Relaxed structures from a DFT study of Zn on Cu's site at the 1/2⟨110⟩ edge dislocation in Cu (Fm-3m)

They can include metastable forms and reference structures, such as a clean host or a free molecule. Learned potentials proposed many of the starting structures, and made any amorphous part.

The defect in the dipole's cell (Cu743Zn), relaxed in PBEsol with the first 502 atoms held:
744
Lattice="39.2928 0 0 0.0652 24.6673 2.1821 0 0 8.7284" pbc="T T T"
Cu 12.999 1.242 0.629
Cu 15.63 1.194 0.639
Cu 18.799 7.198 0.646
Cu 26.096 0.787 0.714
Cu 28.706 0.751 0.716
Cu 31.32 0.75 0.717
Cu 33.928 0.782 0.716
Cu 23.487 0.863 0.704
Cu 36.534 0.855 0.705
Cu 20.872 0.974 0.684
Cu 39.145 0.963 0.687
Cu 18.251 1.096 0.66
Cu 4.413 7.314 0.707
Cu 16.393 7.328 0.745
Cu 6.801 7.376 0.841
Cu 14.007 7.36 0.882
Cu 9.194 7.347 0.952
Cu 11.606 7.337 0.968
Cu 11.69 3.262 1.247
Cu 1.09 3.043 1.344
Cu 19.637 3.057 1.338
Cu 3.714 3.163 1.313
Cu 6.355 3.248 1.277
Cu 14.358 3.248 1.267
Cu 17.007 3.177 1.303
Cu 9.016 3.266 1.251
Cu 25.071 9.005 1.345
Cu 27.552 8.967 1.328
Cu 30.038 8.955 1.322
Cu 32.524 8.962 1.328
Cu 35.009 8.998 1.342
Cu 27.433 2.8 1.384
Cu 30.016 2.782 1.385
Cu 32.599 2.797 1.386
Cu 35.184 2.846 1.381
Cu 22.25 2.94 1.364
Cu 24.846 2.852 1.379
Cu 37.776 2.931 1.367
Cu 22.6 9.085 1.366
Cu 37.483 9.075 1.36
Cu 0.648 9.191 1.385
Cu 20.147 9.207 1.397
Cu 17.708 9.346 1.448
Cu 25.18 15.216 1.362
Cu 34.923 15.206 1.37
Cu 22.742 15.31 1.433
Cu 15.269 9.433 1.52
Cu 20.303 15.45 1.482
Cu 17.848 15.568 1.511
Cu 12.832 9.444 1.587
Cu 10.356 5.27 1.825
Cu 13.034 5.269 1.841
Cu 4.961 5.233 1.935
Cu 15.742 5.24 1.909
Cu 7.671 5.276 1.856
Cu 28.846 17.306 1.912
Cu 31.258 17.299 1.918
Cu 21.044 5.02 2.031
Cu 38.989 5.01 2.039
Cu 2.3 5.124 2.001
Cu 18.425 5.138 1.986
Cu 26.448 17.282 2.005
Cu 33.654 17.268 2.021
Cu 28.745 4.833 2.072
Cu 31.298 4.831 2.073
Cu 23.625 4.925 2.056
Cu 26.189 4.862 2.068
Cu 33.853 4.858 2.071
Cu 36.414 4.918 2.061
Cu 28.811 11.034 2.053
Cu 31.277 11.031 2.054
Cu 33.744 11.046 2.075
Cu 23.883 11.112 2.106
Cu 26.346 11.054 2.075
Cu 36.209 11.102 2.103
Cu 21.429 11.22 2.137
Cu 24.061 17.325 2.143
Cu 18.982 11.357 2.171
Cu 16.533 11.468 2.212
Cu 21.652 17.459 2.234
Cu 27.432 23.404 2.246
Cu 30.076 23.39 2.249
Cu 32.718 23.4 2.246
Cu 24.803 23.457 2.235
Cu 35.344 23.451 2.234
Cu 22.181 23.559 2.213
Cu 19.561 23.681 2.189
Cu 16.947 23.789 2.17
Cu 19.193 17.585 2.266
Cu 14.316 1.224 2.814
Cu 16.941 1.15 2.831
Cu 24.998 6.94 2.784
Cu 27.512 6.899 2.781
Cu 30.03 6.886 2.78
Cu 32.547 6.896 2.782
Cu 35.064 6.934 2.784
Cu 22.495 7.017 2.787
Cu 37.572 7.008 2.784
Cu 0.765 7.115 2.794
Cu 20.02 7.13 2.805
Cu 3.209 7.248 2.841
Cu 25.143 13.148 2.826
Cu 27.597 13.119 2.782
Cu 30.048 13.114 2.764
Cu 32.5 13.112 2.784
Cu 34.956 13.138 2.828
Cu 30.013 0.746 2.898
Cu 24.791 0.82 2.893
Cu 27.4 0.765 2.898
Cu 32.625 0.761 2.899
Cu 35.231 0.814 2.894
Cu 22.18 0.915 2.877
Cu 37.838 0.906 2.879
Cu 19.562 1.036 2.854
Cu 17.591 7.269 2.869
Cu 22.69 13.235 2.871
Cu 20.244 13.369 2.907
Cu 17.794 13.494 2.938
Cu 5.608 7.36 2.953
Cu 15.2 7.36 2.996
Cu 20.692 19.578 3.042
Cu 18.099 19.684 3.009
Cu 12.81 7.347 3.118
Cu 7.995 7.365 3.088
Cu 23.334 19.458 3.099
Cu 10.399 7.336 3.155
Cu 26.039 19.384 3.182
Cu 28.735 19.375 3.229
Cu 31.409 19.37 3.226
Cu 34.108 19.375 3.173
Cu 7.683 3.263 3.444
Cu 10.353 3.264 3.428
Cu 13.026 3.259 3.437
Cu 20.946 2.996 3.534
Cu 39.077 2.984 3.539
Cu 2.4 3.104 3.512
Cu 18.324 3.12 3.504
Cu 5.032 3.214 3.477
Cu 15.685 3.222 3.467
Cu 23.833 9.04 3.537
Cu 26.311 8.982 3.518
Cu 28.795 8.958 3.506
Cu 31.281 8.956 3.506
Cu 33.767 8.975 3.517
Cu 36.248 9.031 3.533
Cu 26.4 15.2 3.506
Cu 28.835 15.202 3.456
Cu 31.267 15.197 3.458
Cu 33.703 15.189 3.514
Cu 26.14 2.821 3.565
Cu 28.725 2.787 3.567
Cu 31.308 2.786 3.568
Cu 33.891 2.817 3.567
Cu 23.549 2.892 3.555
Cu 36.479 2.884 3.558
Cu 21.371 9.142 3.562
Cu 38.715 9.129 3.553
Cu 18.926 9.278 3.602
Cu 36.143 15.245 3.589
Cu 23.96 15.253 3.582
Cu 21.523 15.38 3.643
Cu 14.05 9.445 3.74
Cu 16.489 9.4 3.664
Cu 19.077 15.513 3.68
Cu 16.613 15.611 3.704
Cu 22.108 21.536 3.732
Cu 19.487 21.659 3.703
Cu 16.885 21.76 3.683
Cu 24.745 21.429 3.769
Cu 27.402 21.386 3.801
Cu 30.075 21.38 3.811
Cu 32.746 21.379 3.798
Cu 35.399 21.422 3.766
Cu 9.018 5.274 4.016
Cu 11.693 5.269 4.009
Cu 17.093 5.196 4.133
Cu 6.315 5.265 4.074
Cu 14.385 5.262 4.051
Cu 27.644 17.294 4.13
Cu 30.053 17.308 4.084
Cu 32.459 17.282 4.141
Cu 24.909 4.889 4.246
Cu 35.132 4.884 4.25
Cu 22.338 4.968 4.228
Cu 37.699 4.961 4.234
Cu 0.993 5.065 4.204
Cu 19.741 5.077 4.194
Cu 3.622 5.183 4.154
Cu 27.579 11.041 4.244
Cu 30.044 11.031 4.232
Cu 32.511 11.035 4.245
Cu 27.468 4.844 4.253
Cu 30.021 4.828 4.255
Cu 32.575 4.841 4.255
Cu 25.114 11.077 4.273
Cu 34.978 11.068 4.271
Cu 37.438 11.149 4.3
Cu 22.654 11.16 4.304
Cu 20.205 11.288 4.336
Cu 25.255 17.287 4.257
Cu 34.846 17.277 4.274
Cu 15.642 23.831 4.346
Cu 17.758 11.419 4.373
Cu 15.305 11.501 4.418
Cu 22.862 17.388 4.38
Cu 20.428 17.526 4.438
Cu 26.115 23.425 4.424
Cu 28.753 23.394 4.43
Cu 31.399 23.391 4.43
Cu 34.033 23.419 4.424
Cu 23.492 23.503 4.407
Cu 36.653 23.495 4.406
Cu 20.87 23.62 4.383
Cu 18.253 23.739 4.361
Cu 17.949 17.636 4.453
Cu 20.872 0.974 5.048
Cu 18.251 1.096 5.024
Cu 12.999 1.242 4.993
Cu 15.63 1.194 5.003
Cu 26.254 6.915 4.964
Cu 28.771 6.889 4.962
Cu 31.288 6.888 4.963
Cu 33.806 6.911 4.966
Cu 23.744 6.974 4.967
Cu 36.32 6.966 4.966
Cu 21.253 7.069 4.975
Cu 38.819 7.058 4.969
Cu 1.993 7.179 4.992
Cu 18.799 7.198 5.011
Cu 26.37 13.128 4.984
Cu 28.823 13.116 4.951
Cu 31.274 13.112 4.952
Cu 33.728 13.119 4.987
Cu 23.916 13.183 5.031
Cu 36.183 13.174 5.033
Cu 26.096 0.787 5.079
Cu 28.706 0.751 5.08
Cu 31.32 0.75 5.081
Cu 33.928 0.782 5.08
Cu 23.487 0.863 5.068
Cu 36.534 0.855 5.07
Cu 39.145 0.963 5.051
Cu 4.413 7.314 5.071
Cu 16.393 7.328 5.109
Cu 21.467 13.3 5.072
Cu 19.02 13.436 5.105
Cu 16.565 13.54 5.136
Cu 6.801 7.376 5.206
Cu 14.007 7.36 5.246
Cu 22.005 19.517 5.248
Cu 19.391 19.634 5.205
Cu 16.812 19.727 5.182
Cu 9.194 7.347 5.316
Cu 11.606 7.337 5.332
Cu 24.681 19.411 5.322
Cu 35.464 19.403 5.313
Cu 27.392 19.376 5.395
Cu 30.071 19.374 5.415
Cu 32.754 19.367 5.389
Cu 6.355 3.248 5.641
Cu 14.358 3.248 5.632
Cu 9.016 3.266 5.615
Cu 11.69 3.262 5.612
Cu 30.051 15.202 5.632
Cu 27.433 2.8 5.749
Cu 35.184 2.846 5.746
Cu 22.25 2.94 5.728
Cu 24.846 2.852 5.743
Cu 37.776 2.931 5.731
Cu 1.09 3.043 5.708
Cu 19.637 3.057 5.702
Cu 3.714 3.163 5.677
Cu 17.007 3.177 5.668
Cu 25.071 9.005 5.709
Cu 27.552 8.967 5.693
Cu 30.038 8.955 5.686
Cu 32.524 8.962 5.692
Cu 35.009 8.998 5.707
Cu 22.6 9.085 5.73
Cu 37.483 9.075 5.724
Cu 25.18 15.216 5.727
Cu 27.619 15.199 5.657
Cu 32.484 15.189 5.662
Cu 34.923 15.206 5.734
Cu 30.016 2.782 5.75
Cu 32.599 2.797 5.75
Cu 0.648 9.191 5.75
Cu 20.147 9.207 5.761
Cu 17.708 9.346 5.812
Cu 22.742 15.31 5.798
Cu 20.303 15.45 5.846
Cu 15.269 9.433 5.884
Cu 17.848 15.568 5.875
Cu 23.424 21.477 5.933
Cu 20.795 21.598 5.898
Cu 18.184 21.713 5.874
Cu 12.832 9.444 5.951
Cu 26.071 21.399 5.969
Cu 28.737 21.382 5.991
Cu 31.411 21.378 5.99
Cu 34.075 21.391 5.966
Cu 7.671 5.276 6.22
Cu 10.356 5.27 6.189
Cu 13.034 5.268 6.205
Cu 18.425 5.138 6.35
Cu 4.961 5.233 6.299
Cu 15.742 5.24 6.273
Cu 28.846 17.306 6.276
Cu 31.258 17.299 6.282
Cu 28.745 4.833 6.436
Cu 31.298 4.831 6.437
Cu 23.625 4.925 6.421
Cu 26.189 4.862 6.432
Cu 33.853 4.858 6.435
Cu 36.414 4.918 6.425
Cu 21.044 5.02 6.395
Cu 38.989 5.01 6.403
Cu 2.3 5.124 6.365
Cu 28.811 11.034 6.417
Cu 31.277 11.031 6.418
Cu 33.744 11.046 6.439
Cu 26.346 11.054 6.439
Cu 26.448 17.282 6.369
Cu 33.654 17.268 6.385
Cu 23.883 11.112 6.471
Cu 36.209 11.102 6.468
Cu 21.429 11.22 6.501
Cu 18.982 11.357 6.535
Cu 24.061 17.325 6.507
Cu 16.947 23.789 6.534
Cu 16.533 11.468 6.577
Cu 21.652 17.459 6.599
Cu 19.193 17.585 6.631
Cu 27.432 23.404 6.61
Cu 30.076 23.39 6.613
Cu 32.718 23.4 6.61
Cu 24.803 23.457 6.599
Cu 35.344 23.451 6.598
Cu 22.181 23.559 6.577
Cu 19.561 23.681 6.553
Cu 24.998 6.94 7.148
Cu 27.512 6.899 7.145
Cu 30.03 6.886 7.144
Cu 32.547 6.896 7.146
Cu 35.064 6.934 7.148
Cu 37.572 7.008 7.148
Cu 27.597 13.119 7.146
Cu 30.049 13.114 7.128
Cu 32.5 13.112 7.148
Cu 22.18 0.915 7.241
Cu 37.838 0.906 7.243
Cu 19.562 1.036 7.218
Cu 14.316 1.224 7.178
Cu 16.941 1.15 7.195
Cu 22.495 7.017 7.151
Cu 0.765 7.115 7.157
Cu 20.02 7.13 7.168
Cu 3.209 7.248 7.204
Cu 17.591 7.269 7.233
Cu 25.143 13.148 7.19
Cu 34.956 13.138 7.192
Cu 22.69 13.235 7.235
Cu 30.013 0.746 7.262
Cu 24.791 0.82 7.256
Cu 27.4 0.765 7.262
Cu 32.625 0.761 7.263
Cu 35.231 0.814 7.258
Cu 5.608 7.36 7.316
Cu 20.244 13.369 7.271
Cu 17.794 13.494 7.303
Cu 15.2 7.36 7.36
Cu 20.692 19.578 7.406
Cu 18.099 19.684 7.374
Cu 10.399 7.336 7.519
Cu 12.809 7.347 7.482
Cu 7.995 7.365 7.452
Cu 26.039 19.384 7.546
Cu 34.108 19.375 7.537
Cu 23.334 19.458 7.463
Cu 28.735 19.375 7.593
Cu 31.409 19.37 7.59
Cu 5.032 3.214 7.841
Cu 15.685 3.222 7.83
Cu 7.683 3.263 7.808
Cu 10.353 3.264 7.792
Cu 13.026 3.259 7.801
Cu 28.835 15.202 7.82
Cu 31.267 15.197 7.823
Cu 26.14 2.821 7.929
Cu 28.725 2.787 7.931
Cu 31.308 2.786 7.932
Cu 33.891 2.817 7.931
Cu 23.549 2.892 7.919
Cu 36.479 2.884 7.921
Cu 20.946 2.996 7.898
Cu 39.077 2.984 7.902
Cu 2.4 3.104 7.875
Cu 18.324 3.12 7.868
Cu 23.833 9.04 7.901
Cu 26.311 8.982 7.882
Cu 28.795 8.958 7.869
Cu 31.281 8.956 7.869
Cu 33.767 8.975 7.881
Cu 36.248 9.031 7.896
Cu 21.371 9.142 7.926
Cu 38.715 9.129 7.917
Cu 26.4 15.2 7.871
Cu 33.703 15.189 7.878
Cu 23.96 15.253 7.947
Cu 18.926 9.278 7.965
Cu 16.489 9.4 8.028
Cu 36.143 15.245 7.954
Cu 21.523 15.379 8.007
Cu 19.077 15.513 8.045
Cu 16.885 21.76 8.048
Cu 14.05 9.445 8.104
Cu 16.613 15.611 8.069
Cu 24.745 21.429 8.134
Cu 35.399 21.422 8.13
Cu 22.108 21.536 8.097
Cu 19.487 21.659 8.067
Cu 27.402 21.386 8.165
Cu 30.075 21.38 8.176
Cu 32.746 21.379 8.162
Cu 6.315 5.265 8.438
Cu 9.018 5.274 8.38
Cu 11.693 5.269 8.373
Cu 14.385 5.262 8.414
Cu 30.053 17.308 8.448
Cu 3.622 5.183 8.518
Cu 17.093 5.196 8.497
Cu 27.644 17.294 8.494
Cu 32.459 17.282 8.506
Cu 27.468 4.844 8.616
Cu 30.021 4.828 8.618
Cu 32.575 4.841 8.619
Cu 24.909 4.889 8.609
Cu 35.132 4.884 8.613
Cu 22.338 4.968 8.592
Cu 37.699 4.961 8.597
Cu 0.993 5.065 8.568
Cu 19.741 5.077 8.558
Cu 27.579 11.041 8.608
Cu 30.044 11.031 8.596
Cu 32.511 11.035 8.608
Cu 25.114 11.077 8.637
Cu 34.978 11.068 8.635
Cu 25.255 17.287 8.622
Cu 34.846 17.277 8.638
Cu 37.438 11.149 8.663
Cu 22.654 11.16 8.668
Cu 20.205 11.288 8.699
Cu 17.758 11.419 8.737
Cu 22.862 17.388 8.744
Cu 20.87 23.62 8.748
Cu 18.253 23.739 8.725
Cu 15.642 23.831 8.711
Cu 15.305 11.501 8.782
Cu 20.428 17.526 8.803
Cu 17.949 17.636 8.818
Cu 26.115 23.425 8.789
Cu 28.753 23.394 8.795
Cu 31.399 23.391 8.795
Cu 34.033 23.419 8.789
Cu 23.492 23.503 8.771
Cu 36.653 23.495 8.771
Cu 26.254 6.915 9.328
Cu 28.771 6.889 9.326
Cu 31.288 6.888 9.327
Cu 33.806 6.911 9.329
Cu 23.744 6.974 9.331
Cu 36.32 6.966 9.33
Cu 21.253 7.069 9.338
Cu 38.819 7.058 9.332
Cu 26.37 13.128 9.349
Cu 28.823 13.116 9.315
Cu 31.274 13.112 9.317
Cu 1.993 7.179 9.356
Cu 33.728 13.119 9.352
Cu 23.916 13.183 9.396
Cu 36.183 13.174 9.398
Cu 21.467 13.3 9.436
Cu 19.02 13.436 9.47
Cu 16.565 13.54 9.501
Cu 16.812 19.727 9.546
Cu 22.005 19.517 9.613
Cu 19.391 19.634 9.57
Cu 24.681 19.411 9.687
Cu 35.464 19.403 9.677
Cu 27.392 19.376 9.76
Cu 30.071 19.374 9.78
Cu 32.754 19.367 9.753
Cu 27.619 15.199 10.022
Cu 30.051 15.202 9.997
Cu 32.484 15.189 10.027
Cu 18.184 21.713 10.239
Cu 26.071 21.399 10.334
Cu 34.075 21.391 10.331
Cu 23.424 21.477 10.297
Cu 20.795 21.598 10.263
Cu 28.737 21.382 10.356
Cu 31.411 21.378 10.355
Cu 5.089 1.186 0.642
Cu 7.713 1.242 0.629
Cu 10.354 1.254 0.627
Cu 2.47 1.083 0.664
Cu 3.089 9.328 1.431
Cu 37.361 15.303 1.44
Cu 5.526 9.431 1.499
Cu 0.507 15.44 1.486
Cu 2.962 15.56 1.515
Cu 5.436 15.64 1.537
Cu 15.376 15.644 1.532
Cu 12.894 15.679 1.547
Cu 10.4 9.442 1.607
Cu 7.966 9.454 1.572
Cu 7.922 15.679 1.552
Cu 10.409 15.69 1.555
Cu 38.664 11.207 2.132
Cu 1.818 11.341 2.164
Cu 4.265 11.46 2.204
Cu 36.04 17.32 2.158
Cu 38.454 17.452 2.243
Cu 37.962 23.55 2.213
Cu 1.287 23.67 2.191
Cu 3.9 23.78 2.171
Cu 6.506 23.858 2.158
Cu 9.114 23.894 2.158
Cu 11.728 23.895 2.16
Cu 14.339 23.863 2.161
Cu 6.72 11.52 2.251
Cu 9.175 11.531 2.287
Cu 11.625 11.528 2.291
Cu 14.078 11.518 2.259
Cu 1.623 17.576 2.271
Cu 4.117 17.67 2.275
Cu 6.637 17.73 2.276
Cu 14.19 17.732 2.276
Cu 16.7 17.678 2.273
Cu 9.161 17.756 2.278
Cu 11.675 17.756 2.278
Cu 3.779 1.139 2.835
Cu 6.399 1.221 2.816
Cu 9.031 1.252 2.809
Cu 11.678 1.251 2.809
Cu 1.16 1.023 2.858
Cu 37.408 13.226 2.871
Cu 0.56 13.357 2.907
Cu 3.009 13.483 2.937
Cu 5.469 13.569 2.968
Cu 7.937 13.606 2.996
Cu 10.404 13.612 3.007
Cu 12.869 13.604 2.997
Cu 15.334 13.572 2.97
Cu 0.146 19.568 3.04
Cu 2.736 19.675 3.008
Cu 5.305 19.755 2.986
Cu 7.866 19.802 2.981
Cu 10.42 19.816 2.985
Cu 12.973 19.804 2.988
Cu 15.53 19.761 2.993
Cu 36.806 19.451 3.092
Cu 1.87 9.258 3.587
Cu 4.307 9.388 3.644
Cu 38.579 15.371 3.648
Cu 6.747 9.451 3.72
Cu 1.731 15.503 3.684
Cu 4.195 15.603 3.706
Cu 6.678 15.662 3.725
Cu 9.168 15.686 3.735
Cu 11.654 15.686 3.734
Cu 14.136 15.665 3.723
Cu 38.032 21.528 3.732
Cu 1.356 21.649 3.704
Cu 3.957 21.752 3.682
Cu 6.545 21.827 3.667
Cu 14.296 21.828 3.675
Cu 9.128 21.858 3.67
Cu 11.712 21.859 3.673
Cu 9.184 9.447 3.779
Cu 11.616 9.44 3.786
Cu 0.595 11.273 4.329
Cu 5.203 23.825 4.345
Cu 7.809 23.882 4.339
Cu 10.42 23.898 4.341
Cu 13.033 23.883 4.342
Cu 3.04 11.405 4.364
Cu 5.492 11.497 4.408
Cu 37.241 17.383 4.392
Cu 0.387 17.517 4.444
Cu 5.371 17.704 4.446
Cu 7.904 17.746 4.447
Cu 39.272 23.609 4.384
Cu 2.595 23.728 4.362
Cu 7.948 11.529 4.453
Cu 10.401 11.528 4.475
Cu 12.851 11.525 4.461
Cu 2.867 17.626 4.456
Cu 12.933 17.747 4.459
Cu 15.446 17.709 4.456
Cu 10.419 17.758 4.461
Cu 2.469 1.083 5.029
Cu 5.089 1.187 5.007
Cu 7.713 1.242 4.994
Cu 10.354 1.255 4.991
Cu 38.63 13.289 5.072
Cu 1.783 13.423 5.105
Cu 4.236 13.528 5.133
Cu 6.703 13.589 5.164
Cu 9.172 13.607 5.185
Cu 11.637 13.61 5.187
Cu 14.102 13.593 5.167
Cu 38.13 19.509 5.244
Cu 1.445 19.624 5.204
Cu 4.021 19.72 5.179
Cu 6.586 19.795 5.158
Cu 9.144 19.813 5.165
Cu 11.696 19.813 5.168
Cu 14.251 19.786 5.171
Cu 3.089 9.328 5.795
Cu 37.36 15.303 5.804
Cu 5.526 9.431 5.863
Cu 7.966 9.454 5.936
Cu 0.506 15.44 5.851
Cu 2.96 15.558 5.878
Cu 5.43 15.628 5.895
Cu 15.376 15.644 5.896
Cu 7.927 15.667 5.91
Cu 10.411 15.688 5.918
Cu 12.895 15.679 5.912
Cu 36.717 21.47 5.93
Cu 39.343 21.589 5.898
Cu 2.658 21.704 5.874
Cu 5.251 21.797 5.858
Cu 7.837 21.849 5.852
Cu 13.004 21.848 5.855
Cu 15.59 21.799 5.86
Cu 10.42 21.863 5.854
Cu 10.4 9.441 5.971
Cu 38.664 11.208 6.496
Cu 1.818 11.341 6.529
Cu 36.04 17.319 6.522
Cu 3.899 23.782 6.535
Cu 6.506 23.861 6.523
Cu 9.114 23.895 6.522
Cu 11.727 23.895 6.523
Cu 14.338 23.863 6.525
Cu 4.265 11.459 6.568
Cu 6.72 11.518 6.614
Cu 14.078 11.518 6.624
Cu 38.453 17.452 6.608
Cu 1.619 17.576 6.636
Cu 4.108 17.671 6.64
Zn 6.637 17.733 6.64
Cu 14.191 17.732 6.64
Cu 16.7 17.678 6.637
Cu 9.17 17.756 6.642
Cu 11.679 17.756 6.642
Cu 37.963 23.55 6.577
Cu 1.287 23.67 6.555
Cu 9.175 11.53 6.651
Cu 11.625 11.528 6.655
Cu 1.16 1.024 7.223
Cu 3.779 1.139 7.199
Cu 6.399 1.221 7.181
Cu 9.032 1.253 7.173
Cu 11.678 1.252 7.174
Cu 37.408 13.226 7.236
Cu 0.561 13.358 7.271
Cu 3.01 13.484 7.302
Cu 5.47 13.566 7.332
Cu 15.334 13.572 7.334
Cu 7.936 13.603 7.36
Cu 10.403 13.612 7.372
Cu 12.869 13.605 7.362
Cu 0.146 19.568 7.404
Cu 2.733 19.677 7.374
Cu 5.296 19.768 7.359
Cu 7.874 19.815 7.352
Cu 10.423 19.818 7.351
Cu 12.974 19.804 7.351
Cu 15.53 19.761 7.358
Cu 36.806 19.451 7.456
Cu 1.87 9.259 7.951
Cu 4.307 9.388 8.008
Cu 38.579 15.372 8.012
Cu 1.733 15.504 8.049
Cu 3.952 21.757 8.049
Cu 6.545 21.828 8.035
Cu 14.297 21.828 8.039
Cu 9.133 21.864 8.036
Cu 11.713 21.86 8.037
Cu 9.184 9.447 8.143
Cu 6.747 9.451 8.084
Cu 4.197 15.605 8.073
Cu 6.679 15.654 8.097
Cu 9.166 15.686 8.101
Cu 11.652 15.687 8.099
Cu 14.136 15.666 8.087
Cu 38.032 21.528 8.096
Cu 1.354 21.65 8.068
Cu 11.615 9.441 8.15
Cu 0.596 11.274 8.694
Cu 3.041 11.406 8.729
Cu 39.271 23.61 8.749
Cu 2.593 23.73 8.728
Cu 5.203 23.826 8.71
Cu 7.81 23.882 8.704
Cu 10.422 23.9 8.706
Cu 13.034 23.883 8.706
Cu 5.492 11.498 8.773
Cu 7.948 11.529 8.818
Cu 10.4 11.53 8.84
Cu 12.851 11.526 8.825
Cu 37.241 17.383 8.756
Cu 0.387 17.518 8.809
Cu 2.867 17.629 8.821
Cu 5.371 17.706 8.833
Cu 7.905 17.747 8.834
Cu 12.933 17.748 8.824
Cu 15.446 17.709 8.82
Cu 10.419 17.76 8.825
Cu 38.631 13.289 9.436
Cu 1.784 13.424 9.469
Cu 4.239 13.533 9.5
Cu 6.703 13.59 9.532
Cu 14.102 13.593 9.531
Cu 4.019 19.721 9.545
Cu 6.587 19.786 9.531
Cu 9.147 19.815 9.531
Cu 11.698 19.815 9.533
Cu 14.251 19.787 9.536
Cu 9.169 13.612 9.551
Cu 11.636 13.611 9.552
Cu 38.13 19.509 9.609
Cu 1.443 19.625 9.569
Cu 2.656 21.705 10.239
Cu 5.251 21.793 10.22
Cu 7.838 21.846 10.215
Cu 13.005 21.848 10.22
Cu 15.59 21.799 10.224
Cu 10.422 21.863 10.219
Cu 36.717 21.47 10.295
Cu 39.341 21.59 10.263
